Relaxed point defects in BiSbIn2S6 (Pmn21)

Each is one defect in a periodic cell, named by the atoms that it adds and removes. Nearby atoms may have rearranged, and its site needn't be the most stable one. Unless it was free, the lattice is the bulk crystal's, which may come from another functional.

One S vacancy (Bi6In12S35Sb6, charge +2), relaxed in r2SCAN+rVV10:
59
Lattice="-3.8701 -9.2992 0 -11.6104 0 0 0 0 -13.2372" pbc="T T T"
S -9.677 -3.781 -13.019
S -5.804 -3.771 -13.009
S -1.934 -3.767 -13.016
In -13.543 -8.404 -12.654
In -9.685 -8.392 -12.588
In -5.769 -8.383 -12.602
S -11.618 -6.916 -11.7
S -7.72 -6.934 -11.714
S -3.849 -6.906 -11.706
Bi -3.858 -2.163 -11.354
Bi -11.6 -2.114 -11.195
Bi -7.737 -2.123 -11.194
S -9.671 -0.459 -10.446
S -5.758 -0.522 -10.42
S -1.969 -0.516 -10.427
S -9.674 -5.237 -9.352
S -13.568 -5.171 -9.326
S -5.789 -5.141 -9.307
Sb -11.604 -6.795 -8.693
Sb -7.754 -6.799 -8.603
Sb -3.874 -6.746 -8.627
S -11.644 -2.394 -8.207
S -7.699 -2.385 -8.207
In -9.671 -3.747 -7.231
In -6.004 -3.953 -7.054
In -1.716 -3.974 -7.059
S -13.571 -8.467 -6.946
S -9.628 -8.458 -6.901
S -5.838 -8.468 -6.898
S -11.534 -5.621 -6.377
S -3.871 -5.433 -6.415
S -7.808 -5.576 -6.337
In -11.616 -0.876 -6.128
In -7.764 -0.871 -6.141
In -3.871 -0.709 -5.937
S -2.034 -2.324 -5.252
S -5.732 -2.297 -5.246
S -9.694 -2.33 -5.15
Bi -13.55 -7.233 -4.547
Bi -5.778 -7.18 -4.465
Bi -9.712 -7.18 -4.43
S -11.615 -8.902 -3.864
S -3.877 -8.89 -3.85
S -7.732 -8.812 -3.719
S -11.621 -4.045 -2.746
S -7.737 -4.048 -2.742
S -3.874 -4.049 -2.729
Sb -9.683 -2.504 -1.964
Sb -1.939 -2.503 -1.953
Sb -5.82 -2.499 -1.939
S -13.543 -6.963 -1.564
S -9.698 -6.974 -1.537
S -5.814 -6.959 -1.546
In -11.619 -5.531 -0.613
In -7.758 -5.536 -0.61
In -3.868 -5.547 -0.624
S -11.616 -0.791 -0.283
S -7.717 -0.796 -0.275
S -3.868 -0.807 -0.303

One S vacancy (Bi6In12S35Sb6, charge -2), loosely relaxed in r2SCAN+rVV10:
59
Lattice="-3.8701 -9.2992 0 -11.6104 0 0 0 0 -13.2372" pbc="T T T"
S -9.681 -3.888 -12.99
S -5.806 -3.861 -13.004
S -1.942 -3.93 -12.992
In -13.552 -8.523 -12.673
In -9.68 -8.498 -12.687
In -5.795 -8.506 -12.665
S -11.619 -7.045 -11.762
S -3.865 -7.053 -11.709
S -7.734 -7.048 -11.739
Bi -7.741 -2.264 -11.149
Bi -11.612 -2.233 -11.072
Bi -3.869 -2.211 -11.147
S -9.669 -0.572 -10.478
S -5.806 -0.547 -10.498
S -1.936 -0.536 -10.466
S -9.66 -5.037 -9.451
S -5.795 -5.084 -9.424
S -13.531 -5.133 -9.324
Sb -7.745 -6.589 -8.625
Sb -3.888 -6.698 -8.516
Sb -11.687 -6.727 -8.408
S -7.685 -2.188 -8.176
S -3.809 -2.214 -8.176
S -11.594 -2.163 -8.09
In -9.653 -3.665 -7.268
In -1.886 -3.652 -7.172
In -5.778 -3.648 -7.231
S -13.492 -8.292 -7.113
S -9.641 -8.38 -6.954
S -5.775 -8.267 -6.929
S -7.77 -5.347 -6.476
S -3.889 -5.318 -6.427
S -11.581 -5.362 -6.344
In -3.819 -0.73 -6.069
In -7.695 -0.789 -6.012
In -11.573 -0.803 -5.807
S -9.587 -2.329 -5.1
S -5.736 -2.253 -5.106
S -1.934 -2.233 -5.04
Bi -9.648 -7.158 -4.559
Bi -14.192 -7.74 -4.49
Bi -5.677 -6.959 -4.528
S -11.495 -8.791 -3.858
S -7.591 -8.734 -3.887
S -11.618 -4.161 -2.715
S -3.878 -4.157 -2.719
S -7.744 -4.126 -2.722
Sb -5.809 -2.575 -1.986
Sb -9.678 -2.59 -1.922
Sb -1.946 -2.61 -1.917
S -13.641 -7.153 -1.587
S -9.668 -7.052 -1.58
S -5.805 -7.066 -1.555
In -11.656 -5.71 -0.661
In -3.888 -5.653 -0.585
In -7.743 -5.63 -0.596
S -11.629 -0.967 -0.259
S -7.746 -0.951 -0.294
S -3.863 -0.933 -0.293

One S vacancy (Bi6In12S35Sb6, charge +1, atomic moments summing to 0.5 μB), relaxed in r2SCAN+rVV10:
59
Lattice="-3.8701 -9.2992 0 -11.6104 0 0 0 0 -13.2372" pbc="T T T"
S -9.679 -3.811 -13.003
S -5.806 -3.799 -13.011
S -1.942 -3.793 -13.017
In -13.54 -8.414 -12.64
In -9.681 -8.411 -12.59
In -5.777 -8.403 -12.602
S -7.723 -6.952 -11.702
S -11.61 -6.937 -11.697
S -3.856 -6.919 -11.7
Bi -3.86 -2.202 -11.355
Bi -11.604 -2.142 -11.182
Bi -7.733 -2.146 -11.188
S -9.668 -0.481 -10.446
S -5.759 -0.543 -10.43
S -1.975 -0.544 -10.436
S -9.669 -5.234 -9.312
S -13.572 -5.066 -9.305
S -5.795 -5.091 -9.277
Sb -11.578 -6.79 -8.557
Sb -3.864 -6.664 -8.613
Sb -7.735 -6.793 -8.541
S -11.624 -2.33 -8.192
S -7.695 -2.346 -8.183
In -9.675 -3.713 -7.227
In -1.75 -3.875 -7.057
S -9.727 -8.359 -6.978
In -5.973 -3.882 -7.023
S -13.56 -8.435 -6.926
S -5.762 -8.384 -6.949
S -3.862 -5.373 -6.387
S -11.564 -5.534 -6.329
S -7.793 -5.535 -6.322
In -3.861 -0.899 -6.265
In -11.611 -0.855 -6.095
In -7.772 -0.848 -6.107
S -5.804 -2.282 -5.152
S -1.959 -2.316 -5.153
S -9.691 -2.316 -5.132
Bi -13.556 -7.193 -4.547
Bi -9.679 -7.198 -4.488
Bi -5.809 -7.2 -4.539
S -7.74 -8.903 -3.96
S -11.619 -8.86 -3.859
S -3.875 -8.86 -3.851
S -11.612 -4.091 -2.73
S -7.751 -4.083 -2.725
S -3.877 -4.073 -2.736
Sb -5.827 -2.52 -1.958
Sb -1.936 -2.53 -1.978
Sb -9.686 -2.534 -1.946
S -13.552 -6.987 -1.556
S -9.679 -7.016 -1.545
S -5.828 -7.004 -1.549
In -11.611 -5.574 -0.605
In -7.754 -5.576 -0.603
In -3.882 -5.574 -0.628
S -11.612 -0.814 -0.267
S -7.725 -0.827 -0.274
S -3.87 -0.834 -0.315

One S vacancy (Bi6In12S35Sb6, charge -1, atomic moments summing to 0.7 μB), loosely relaxed in r2SCAN+rVV10:
59
Lattice="-3.8701 -9.2992 0 -11.6104 0 0 0 0 -13.2372" pbc="T T T"
S -9.679 -3.896 -12.989
S -5.807 -3.886 -13
S -1.939 -3.921 -12.987
In -13.549 -8.508 -12.675
In -9.682 -8.487 -12.67
In -5.787 -8.5 -12.649
S -11.623 -7.036 -11.745
S -7.728 -7.039 -11.737
S -3.856 -7.04 -11.702
Bi -7.74 -2.248 -11.184
Bi -3.866 -2.216 -11.166
Bi -11.607 -2.226 -11.093
S -9.662 -0.563 -10.478
S -5.801 -0.552 -10.488
S -1.939 -0.545 -10.459
S -9.625 -5.053 -9.413
S -5.786 -5.114 -9.36
S -13.536 -5.117 -9.314
Sb -7.746 -6.622 -8.605
Sb -11.651 -6.715 -8.477
Sb -3.855 -6.687 -8.543
S -7.677 -2.249 -8.172
S -3.824 -2.259 -8.144
S -11.589 -2.174 -8.102
In -5.777 -3.679 -7.178
In -9.665 -3.645 -7.241
S -13.433 -8.338 -7.146
In -1.874 -3.629 -7.148
S -9.672 -8.387 -6.947
S -5.782 -8.341 -6.925
S -11.582 -5.385 -6.365
S -7.765 -5.396 -6.414
S -3.855 -5.396 -6.368
In -7.701 -0.826 -6.056
In -3.845 -0.764 -6.056
In -11.552 -0.684 -5.868
S -9.639 -2.273 -5.089
S -5.768 -2.255 -5.077
S -1.897 -2.169 -5.028
Bi -13.901 -7.504 -4.618
Bi -9.732 -7.088 -4.609
Bi -5.763 -7.092 -4.528
S -11.633 -8.777 -3.904
S -7.741 -8.712 -3.885
S -11.617 -4.156 -2.715
S -7.745 -4.143 -2.725
S -3.873 -4.149 -2.717
Sb -5.809 -2.59 -1.955
Sb -9.682 -2.595 -1.914
Sb -1.943 -2.603 -1.913
S -13.624 -7.127 -1.601
S -9.689 -7.065 -1.584
S -5.798 -7.088 -1.558
In -11.653 -5.699 -0.647
In -7.753 -5.654 -0.616
In -3.88 -5.657 -0.593
S -11.616 -0.952 -0.259
S -7.74 -0.939 -0.3
S -3.867 -0.923 -0.282

One Bi vacancy (Bi5In12S36Sb6, charge -3), loosely relaxed in r2SCAN+rVV10:
59
Lattice="-3.8701 -9.2992 0 -11.6104 0 0 0 0 -13.2372" pbc="T T T"
S -9.676 -3.789 -13.008
S -1.927 -3.788 -12.956
S -5.825 -3.784 -12.936
In -13.537 -8.362 -12.645
In -9.635 -8.441 -12.621
In -5.84 -8.45 -12.625
S -11.603 -6.895 -11.747
S -7.727 -6.92 -11.744
S -3.866 -6.903 -11.738
Bi -11.756 -1.958 -11.1
Bi -7.591 -1.966 -11.095
S -9.671 -0.4 -10.442
S -5.808 -0.34 -10.416
S -1.923 -0.33 -10.405
S -13.542 -5.285 -9.337
S -9.669 -5.306 -9.327
S -5.824 -5.301 -9.328
Sb -3.883 -6.862 -8.652
Sb -11.603 -6.867 -8.623
Sb -7.731 -6.875 -8.587
S -3.866 -2.37 -8.266
S -11.589 -2.398 -8.189
S -7.739 -2.407 -8.18
In -1.982 -3.769 -7.252
In -9.676 -3.833 -7.203
In -5.739 -3.765 -7.238
S -13.554 -8.524 -6.918
S -9.705 -8.489 -6.918
S -5.799 -8.491 -6.931
S -11.623 -5.567 -6.387
S -7.734 -5.569 -6.374
S -3.869 -5.577 -6.389
In -3.885 -0.97 -6.135
In -11.636 -0.937 -6.071
In -7.74 -0.928 -6.068
S -9.691 -2.378 -5.134
S -5.829 -2.38 -5.12
S -1.949 -2.383 -5.131
Bi -13.552 -7.196 -4.57
Bi -5.813 -7.188 -4.561
Bi -9.685 -7.17 -4.547
S -11.616 -8.86 -3.854
S -7.745 -8.864 -3.934
S -3.875 -8.869 -3.864
S -11.588 -4.09 -2.75
S -7.748 -4.069 -2.743
S -3.88 -3.94 -2.656
Sb -9.689 -2.612 -1.989
Sb -5.759 -2.387 -1.75
Sb -2.015 -2.359 -1.739
S -9.684 -6.972 -1.553
S -13.578 -6.931 -1.578
S -5.794 -6.941 -1.562
In -11.622 -5.481 -0.608
In -7.74 -5.495 -0.61
In -3.886 -5.465 -0.572
S -3.845 -0.811 -0.51
S -11.623 -0.765 -0.279
S -7.725 -0.766 -0.271

One Bi vacancy (Bi5In12S36Sb6, charge -2, atomic moments summing to 0.7 μB), relaxed in r2SCAN+rVV10:
59
Lattice="-3.8701 -9.2992 0 -11.6104 0 0 0 0 -13.2372" pbc="T T T"
S -9.685 -3.771 -13.009
S -5.819 -3.793 -12.939
S -1.946 -3.799 -12.946
In -13.54 -8.368 -12.669
In -9.69 -8.371 -12.611
In -5.809 -8.397 -12.616
S -11.637 -6.879 -11.745
S -7.733 -6.915 -11.746
S -3.845 -6.9 -11.741
Bi -11.753 -1.991 -11.119
Bi -7.595 -1.993 -11.115
S -9.675 -0.415 -10.482
S -5.766 -0.386 -10.481
S -1.967 -0.381 -10.462
S -13.54 -5.283 -9.325
S -9.666 -5.3 -9.329
S -5.811 -5.297 -9.328
Sb -7.724 -6.863 -8.575
Sb -11.601 -6.849 -8.593
Sb -3.872 -6.849 -8.604
S -3.857 -2.36 -8.257
S -11.586 -2.383 -8.198
S -7.731 -2.391 -8.193
In -1.968 -3.753 -7.252
In -9.666 -3.818 -7.217
In -5.742 -3.755 -7.248
S -13.546 -8.527 -6.92
S -9.691 -8.505 -6.922
S -5.802 -8.502 -6.925
S -11.613 -5.557 -6.379
S -7.728 -5.559 -6.376
S -3.864 -5.568 -6.376
In -3.88 -0.98 -6.116
In -11.626 -0.939 -6.064
In -7.737 -0.937 -6.062
S -9.686 -2.385 -5.134
S -5.825 -2.386 -5.112
S -1.941 -2.383 -5.119
Bi -13.548 -7.199 -4.583
Bi -9.676 -7.197 -4.577
Bi -5.808 -7.199 -4.573
S -11.61 -8.865 -3.856
S -7.738 -8.884 -3.906
S -3.869 -8.868 -3.862
S -11.617 -4.009 -2.722
S -7.742 -4.007 -2.719
S -3.884 -3.973 -2.67
Sb -9.694 -2.517 -1.946
Sb -5.788 -2.437 -1.769
Sb -2.002 -2.415 -1.744
S -5.824 -6.954 -1.563
S -13.572 -6.935 -1.587
S -9.683 -6.948 -1.566
In -11.632 -5.471 -0.607
In -7.749 -5.482 -0.6
In -3.894 -5.49 -0.585
S -3.854 -0.874 -0.366
S -11.648 -0.79 -0.317
S -7.709 -0.785 -0.307

One Sb vacancy (Bi6In12S36Sb5, charge -3), relaxed in r2SCAN+rVV10:
59
Lattice="-3.8701 -9.2992 0 -11.6104 0 0 0 0 -13.2372" pbc="T T T"
S -9.671 -3.815 -12.959
S -5.817 -3.799 -12.973
S -1.919 -3.798 -12.963
In -9.677 -8.474 -12.686
In -13.566 -8.444 -12.663
In -5.747 -8.426 -12.667
S -11.592 -7.002 -11.717
S -7.735 -7.011 -11.728
S -3.853 -6.987 -11.688
Bi -3.856 -2.197 -11.116
Bi -11.616 -2.21 -11.035
Bi -7.726 -2.212 -11.037
S -5.788 -0.507 -10.453
S -1.937 -0.505 -10.456
S -9.672 -0.502 -10.446
S -5.935 -5.048 -9.451
S -13.437 -5.062 -9.434
S -9.687 -5.129 -9.403
Sb -7.646 -6.597 -8.754
Sb -11.718 -6.604 -8.738
S -3.852 -2.363 -8.189
S -11.615 -2.332 -8.155
S -7.722 -2.325 -8.146
In -5.735 -3.852 -7.206
In -1.999 -3.867 -7.2
In -9.671 -3.729 -7.205
S -5.836 -8.517 -6.969
S -13.544 -8.506 -6.944
S -9.676 -8.534 -6.902
S -11.586 -5.499 -6.406
S -7.763 -5.495 -6.416
S -3.875 -5.417 -6.126
In -11.629 -0.83 -6.079
In -3.863 -0.883 -6.048
In -7.767 -0.845 -6.043
S -9.712 -2.335 -5.086
S -5.838 -2.346 -5.112
S -1.911 -2.344 -5.115
Bi -13.585 -7.095 -4.761
Bi -5.784 -7.113 -4.774
Bi -9.674 -7.237 -4.623
S -3.872 -8.739 -3.886
S -11.622 -8.816 -3.836
S -7.729 -8.83 -3.841
S -11.607 -4.072 -2.677
S -7.744 -4.069 -2.691
S -3.862 -4.061 -2.647
Sb -9.678 -2.511 -1.903
Sb -5.807 -2.507 -1.933
Sb -1.937 -2.506 -1.917
S -13.541 -6.978 -1.562
S -5.825 -6.979 -1.569
S -9.681 -6.977 -1.541
In -11.625 -5.58 -0.577
In -7.736 -5.572 -0.585
In -3.876 -5.612 -0.563
S -11.596 -0.889 -0.261
S -3.857 -0.869 -0.271
S -7.742 -0.881 -0.249

One Sb vacancy (Bi6In12S36Sb5, charge -2, atomic moments summing to 0.7 μB), loosely relaxed in r2SCAN+rVV10:
59
Lattice="-3.8701 -9.2992 0 -11.6104 0 0 0 0 -13.2372" pbc="T T T"
S -9.674 -3.817 -12.961
S -5.812 -3.803 -12.979
S -1.922 -3.804 -12.973
In -9.672 -8.472 -12.684
In -13.565 -8.432 -12.648
In -5.759 -8.416 -12.647
S -11.591 -7.005 -11.716
S -7.74 -7.003 -11.723
S -3.858 -6.958 -11.67
Bi -11.611 -2.188 -11.082
Bi -7.734 -2.198 -11.087
Bi -3.862 -2.183 -11.137
S -5.797 -0.508 -10.456
S -1.938 -0.504 -10.453
S -9.672 -0.493 -10.449
S -5.988 -5.017 -9.467
S -9.688 -5.178 -9.366
S -13.405 -5.057 -9.429
Sb -11.714 -6.639 -8.696
Sb -7.649 -6.625 -8.719
S -11.596 -2.33 -8.16
S -7.74 -2.321 -8.156
S -3.852 -2.348 -8.188
In -5.751 -3.813 -7.222
In -1.974 -3.832 -7.213
In -9.668 -3.741 -7.186
S -13.549 -8.495 -6.926
S -9.682 -8.513 -6.91
S -5.81 -8.507 -6.941
S -11.6 -5.506 -6.383
S -7.747 -5.496 -6.402
S -3.872 -5.471 -6.288
In -3.857 -0.859 -6.064
In -11.619 -0.846 -6.071
In -7.769 -0.842 -6.047
S -1.932 -2.354 -5.114
S -9.699 -2.335 -5.077
S -5.82 -2.338 -5.121
Bi -13.562 -7.137 -4.697
Bi -5.802 -7.145 -4.709
Bi -9.67 -7.204 -4.624
S -3.875 -8.774 -3.865
S -11.608 -8.81 -3.827
S -7.732 -8.822 -3.842
S -11.61 -4.08 -2.683
S -7.745 -4.073 -2.696
S -3.863 -4.08 -2.672
Sb -9.679 -2.52 -1.905
Sb -5.81 -2.516 -1.93
Sb -1.936 -2.517 -1.921
S -13.547 -6.984 -1.554
S -5.823 -6.983 -1.558
S -9.679 -6.979 -1.545
In -11.621 -5.583 -0.577
In -7.74 -5.573 -0.585
In -3.88 -5.604 -0.563
S -11.605 -0.867 -0.267
S -7.742 -0.878 -0.268
S -3.855 -0.866 -0.278

One In vacancy (Bi6In11S36Sb6, charge -3), loosely relaxed in r2SCAN+rVV10:
59
Lattice="-3.8701 -9.2992 0 -11.6104 0 0 0 0 -13.2372" pbc="T T T"
S -9.66 -3.622 -12.96
In -5.753 -8.153 -12.758
S -5.926 -3.535 -12.822
S -1.807 -3.522 -12.842
In -9.688 -8.215 -12.674
In -13.559 -8.118 -12.711
S -7.735 -6.784 -11.793
S -11.574 -6.711 -11.782
S -3.882 -6.632 -11.76
Bi -3.868 -2.046 -11.294
Bi -11.598 -1.921 -11.27
Bi -7.743 -1.945 -11.285
S -5.788 -0.325 -10.484
S -1.949 -0.281 -10.534
S -9.686 -0.151 -10.45
Sb -3.853 -7.03 -9.299
S -9.668 -5.486 -9.253
S -13.505 -5.414 -9.307
S -5.845 -5.398 -9.307
Sb -11.64 -7.026 -8.416
Sb -7.706 -6.987 -8.428
S -11.667 -2.551 -8.237
S -7.662 -2.559 -8.232
S -3.839 -2.527 -8.223
In -9.666 -3.877 -7.293
In -5.69 -3.995 -7.133
In -2.018 -4.017 -7.116
S -13.492 -8.678 -6.876
S -5.841 -8.669 -6.881
S -9.677 -8.637 -6.911
S -11.603 -5.67 -6.302
S -7.737 -5.666 -6.291
S -3.861 -5.663 -6.214
In -11.629 -1.05 -6.124
In -7.762 -1.079 -6.093
In -3.832 -1.063 -6.069
S -9.706 -2.528 -5.167
S -5.805 -2.465 -5.122
S -1.925 -2.497 -5.096
Bi -9.677 -7.371 -4.508
Bi -5.777 -7.295 -4.486
Bi -13.551 -7.31 -4.447
S -11.587 -9.038 -3.815
S -7.745 -9.008 -3.816
S -3.861 -9.007 -3.837
S -11.616 -3.882 -2.673
S -7.733 -3.877 -2.668
S -3.879 -3.963 -2.417
Sb -9.668 -2.355 -1.864
Sb -2.034 -2.416 -1.853
Sb -5.707 -2.392 -1.824
S -13.623 -6.769 -1.64
S -9.692 -6.807 -1.621
S -5.781 -6.796 -1.644
In -11.725 -5.443 -0.698
In -7.665 -5.448 -0.687
S -3.882 -0.655 -0.309
S -7.786 -0.566 -0.295
S -11.546 -0.542 -0.289

One In vacancy (Bi6In11S36Sb6, charge -2, atomic moments summing to 0.7 μB), loosely relaxed in r2SCAN+rVV10:
59
Lattice="-3.8701 -9.2992 0 -11.6104 0 0 0 0 -13.2372" pbc="T T T"
S -9.662 -3.607 -12.952
In -5.761 -8.125 -12.759
S -5.891 -3.575 -12.797
S -1.825 -3.54 -12.832
In -9.677 -8.212 -12.69
In -13.575 -8.103 -12.731
S -7.743 -6.777 -11.793
S -11.585 -6.74 -11.795
S -3.882 -6.634 -11.762
Bi -7.744 -1.942 -11.257
Bi -3.858 -2.007 -11.238
Bi -11.595 -1.906 -11.238
S -5.795 -0.309 -10.481
S -1.941 -0.25 -10.524
S -9.673 -0.159 -10.473
Sb -3.859 -7.012 -9.282
S -9.669 -5.49 -9.265
S -13.499 -5.412 -9.324
S -5.851 -5.399 -9.32
Sb -11.635 -7.025 -8.425
Sb -7.709 -6.992 -8.435
S -7.659 -2.554 -8.229
S -11.668 -2.549 -8.236
S -3.844 -2.524 -8.227
In -9.666 -3.881 -7.303
In -5.694 -3.999 -7.139
In -2.024 -4.023 -7.136
S -13.5 -8.701 -6.897
S -9.682 -8.662 -6.909
S -5.845 -8.691 -6.883
S -11.607 -5.677 -6.311
S -7.736 -5.672 -6.303
S -3.862 -5.684 -6.244
In -11.641 -1.07 -6.104
In -7.758 -1.092 -6.073
In -3.834 -1.076 -6.059
S -9.707 -2.543 -5.168
S -5.791 -2.495 -5.105
S -1.943 -2.537 -5.09
Bi -9.684 -7.376 -4.531
Bi -13.567 -7.318 -4.548
Bi -5.787 -7.312 -4.512
S -11.605 -9.029 -3.817
S -7.75 -9.009 -3.814
S -3.862 -9.006 -3.84
S -11.607 -3.833 -2.655
S -7.72 -3.84 -2.647
S -3.835 -4.043 -2.437
Sb -1.994 -2.416 -1.796
Sb -9.654 -2.307 -1.844
S -5.787 -6.751 -1.652
S -13.634 -6.695 -1.658
Sb -5.713 -2.43 -1.745
S -9.706 -6.786 -1.632
In -11.698 -5.408 -0.674
In -7.696 -5.435 -0.676
S -11.566 -0.554 -0.309
S -7.75 -0.593 -0.319
S -3.877 -0.646 -0.297

One interstitial S atom (Bi6In12S37Sb6, charge -2), relaxed in r2SCAN+rVV10:
61
Lattice="-3.8701 -9.2992 0 -11.6104 0 0 0 0 -13.2372" pbc="T T T"
S -5.769 -3.732 -13.053
S -9.642 -3.786 -12.962
S -1.947 -3.73 -13.026
In -13.463 -8.475 -12.789
In -5.811 -8.443 -12.788
In -9.648 -8.368 -12.686
S -3.803 -7.111 -11.877
S -11.609 -6.96 -11.762
S -7.686 -6.967 -11.744
Bi -11.611 -2.135 -11.178
Bi -7.678 -2.121 -11.127
Bi -3.846 -1.914 -11.117
S -9.653 -0.491 -10.52
S -1.782 -0.34 -10.461
S -3.981 -4.391 -10.405
S -5.909 -0.314 -10.4
S -13.121 -5.3 -9.318
S -9.689 -5.428 -9.202
S -6.321 -5.327 -9.224
Sb -3.909 -6.412 -9.038
Sb -11.552 -6.944 -8.415
Sb -7.864 -6.983 -8.33
S -11.557 -2.391 -8.178
S -7.787 -2.375 -8.138
S -3.855 -2.202 -8.121
In -1.95 -3.777 -7.296
In -5.774 -3.74 -7.283
In -9.682 -3.855 -7.164
S -13.568 -8.583 -6.871
S -5.814 -8.556 -6.876
S -9.731 -8.64 -6.711
S -3.879 -5.456 -6.583
S -11.587 -5.627 -6.242
S -7.836 -5.642 -6.185
In -11.623 -0.931 -6.051
In -7.808 -0.957 -5.955
In -3.851 -0.95 -5.919
S -5.849 -2.452 -5.086
S -1.901 -2.453 -5.114
S -9.724 -2.438 -5.068
Bi -13.575 -7.244 -4.585
Bi -5.789 -7.215 -4.603
Bi -9.707 -7.215 -4.499
S -7.678 -8.851 -3.759
S -3.885 -8.909 -3.813
S -11.704 -8.888 -3.739
S -11.582 -4.061 -2.697
S -7.743 -4.091 -2.726
S -3.846 -4.06 -2.744
Sb -5.793 -2.528 -2.038
Sb -1.922 -2.472 -1.974
Sb -9.663 -2.523 -1.939
S -13.548 -6.912 -1.608
S -9.679 -6.91 -1.562
S -5.777 -6.898 -1.606
In -11.626 -5.519 -0.578
In -7.708 -5.529 -0.578
In -3.855 -5.483 -0.563
S -11.587 -0.909 -0.357
S -3.862 -0.72 -0.427
S -7.684 -0.856 -0.29

One interstitial Bi atom (Bi7In12S36Sb6, charge +5), relaxed in r2SCAN+rVV10:
61
Lattice="-3.8701 -9.2992 0 -11.6104 0 0 0 0 -13.2372" pbc="T T T"
S -2.058 -3.584 -12.959
S -5.811 -3.714 -12.912
S -9.761 -3.537 -12.875
In -9.605 -8.275 -12.783
In -6.004 -8.318 -12.814
In -13.609 -8.422 -12.749
S -3.963 -6.856 -11.976
S -7.776 -6.795 -11.737
S -11.989 -6.582 -11.552
Bi -11.724 -1.968 -11.157
Bi -7.809 -1.908 -11.088
Bi -4.007 -1.477 -10.952
Bi -3.709 -4.641 -10.848
S -9.896 -9.266 -10.37
S -9.779 -0.302 -10.415
S -1.919 -0.09 -10.403
S -12.792 -5.4 -10.073
S -9.585 -5.568 -9.211
S -5.707 -5.576 -9.171
Sb -7.754 -7.058 -8.369
Sb -11.38 -7.152 -8.303
Sb -3.882 -7.288 -8.174
S -7.672 -2.468 -8.181
S -3.755 -2.538 -8.157
S -11.607 -2.552 -8.147
In -9.601 -3.921 -7.236
In -5.774 -3.927 -7.213
In -1.82 -3.892 -6.989
S -5.562 -8.617 -6.898
S -13.49 -8.683 -6.819
S -9.643 -8.56 -6.832
S -11.584 -5.654 -6.306
S -7.647 -5.667 -6.283
S -3.687 -5.619 -6.326
In -3.922 -1.137 -5.958
In -11.488 -1.108 -5.938
In -7.756 -1.14 -5.95
S -9.646 -2.604 -5.062
S -5.814 -2.539 -5.095
S -1.93 -2.379 -5.003
Bi -13.467 -7.354 -4.452
Bi -5.714 -7.271 -4.457
Bi -9.653 -7.24 -4.416
S -7.683 -8.918 -3.878
S -11.505 -9.005 -3.784
S -3.813 -8.985 -3.74
S -3.932 -3.918 -2.802
S -11.668 -3.868 -2.658
S -7.827 -3.915 -2.604
Sb -2.017 -2.367 -2.044
Sb -5.87 -2.433 -1.882
Sb -9.744 -2.326 -1.898
S -6.033 -6.853 -1.683
S -13.49 -6.876 -1.571
S -9.848 -6.699 -1.463
In -3.975 -5.622 -1.004
In -7.852 -5.302 -0.478
In -11.756 -5.236 -0.514
S -3.97 -0.681 -0.279
S -11.739 -0.63 -0.261
S -7.725 -0.569 -0.199

One interstitial Bi atom (Bi7In12S36Sb6, charge +3), loosely relaxed in r2SCAN+rVV10:
61
Lattice="-3.8701 -9.2992 0 -11.6104 0 0 0 0 -13.2372" pbc="T T T"
S -9.671 -3.934 -13.037
S -5.794 -3.896 -13.008
S -1.928 -3.932 -13.038
In -13.494 -8.522 -12.718
In -9.663 -8.531 -12.659
In -5.808 -8.531 -12.713
S -11.602 -7.063 -11.74
S -7.707 -7.08 -11.733
S -3.844 -7.077 -11.747
Bi -11.607 -2.465 -11.557
Bi -7.657 -2.357 -11.279
Bi -3.945 -2.359 -11.304
S -9.679 -0.714 -10.623
S -1.919 -0.713 -10.619
S -5.803 -0.654 -10.522
S -5.886 -4.843 -9.488
S -13.48 -4.83 -9.434
S -9.675 -5.144 -9.32
Bi -3.863 -9.119 -8.869
Sb -3.892 -6.063 -8.785
Sb -11.603 -6.654 -8.519
Sb -7.785 -6.723 -8.506
S -7.796 -2.182 -8.166
S -3.84 -2.118 -8.165
S -11.566 -2.258 -7.966
In -5.812 -3.484 -7.213
In -9.546 -3.732 -7.129
In -2.035 -3.597 -7.113
S -9.678 -8.188 -7.027
S -13.586 -8.398 -6.903
S -5.76 -8.423 -6.915
S -7.635 -5.392 -6.368
S -11.666 -5.318 -6.377
S -3.929 -5.257 -6.414
In -7.8 -0.76 -6.064
In -3.89 -0.731 -6.063
In -11.616 -1.039 -5.621
S -5.843 -2.12 -5.083
S -9.584 -2.35 -4.986
S -2.066 -2.285 -4.964
Bi -9.675 -6.935 -4.581
Bi -13.572 -7.028 -4.501
Bi -5.771 -7.047 -4.501
S -11.598 -8.642 -3.949
S -7.758 -8.645 -3.937
S -3.854 -8.725 -3.74
S -11.608 -4.201 -2.773
S -7.702 -4.211 -2.728
S -3.893 -4.182 -2.744
Sb -9.654 -2.653 -2.024
Sb -5.807 -2.598 -1.977
Sb -1.947 -2.638 -2.008
S -13.553 -7.054 -1.599
S -9.68 -7.112 -1.597
S -5.813 -7.065 -1.594
In -11.587 -5.702 -0.645
In -7.768 -5.722 -0.624
In -3.883 -5.679 -0.637
S -11.594 -0.937 -0.413
S -7.735 -0.972 -0.321
S -3.852 -0.965 -0.326
